Relaxed structures: Fm-3m CaSe(100) on Pn-3m Cu2O(110)

3 cells of CaSe(100) on 2 of Cu2O(110), with [011] along [001]; the film is strained by +1.3% and −4.5% in the plane and +0.6% along its normal. The learned potential PET-MAD placed the film on the substrate, for up to three pairs of terminations. DFT then relaxed up to 6 Å on each side of the interface, with the rest of the substrate held and the rest of the film rigid, and the same atoms of each slab alone.

The strained slab of Fm-3m CaSe(100) alone (21 Ca and 21 Se atoms), relaxed in r2SCAN+rVV10:
42
Lattice="4.2398 0 0 0 11.9919 0 0 0 32" pbc="T T F"
Se 0.386 0.028 7.047
Se 0.386 4.023 7.046
Se 0.386 8.022 7.046
Ca 2.506 2.024 7.165
Ca 2.506 6.023 7.165
Ca 2.506 10.022 7.166
Ca 0.385 0.026 10.029
Ca 0.385 4.024 10.028
Ca 0.385 8.022 10.028
Se 2.505 2.025 10.071
Se 2.505 6.023 10.072
Se 2.505 10.02 10.072
Se 0.387 0.028 13.019
Ca 2.506 2.027 13.019
Se 0.387 4.026 13.019
Ca 2.506 6.024 13.019
Se 0.387 8.023 13.019
Ca 2.506 10.022 13.019
Ca 0.387 0.028 15.997
Se 2.506 2.027 15.997
Ca 0.387 4.026 15.997
Se 2.506 6.024 15.997
Ca 0.387 8.023 15.997
Se 2.506 10.022 15.997
Se 0.387 0.028 18.976
Ca 2.506 2.027 18.976
Se 0.387 4.026 18.976
Ca 2.506 6.024 18.976
Se 0.387 8.023 18.976
Ca 2.506 10.022 18.976
Se 2.507 2.027 21.924
Se 2.507 6.025 21.924
Se 2.507 10.022 21.924
Ca 0.39 0.03 21.965
Ca 0.39 4.027 21.965
Ca 0.39 8.025 21.965
Ca 2.507 2.027 24.834
Ca 2.507 6.025 24.834
Ca 2.507 10.022 24.834
Se 0.387 0.028 24.954
Se 0.387 4.025 24.954
Se 0.387 8.023 24.954
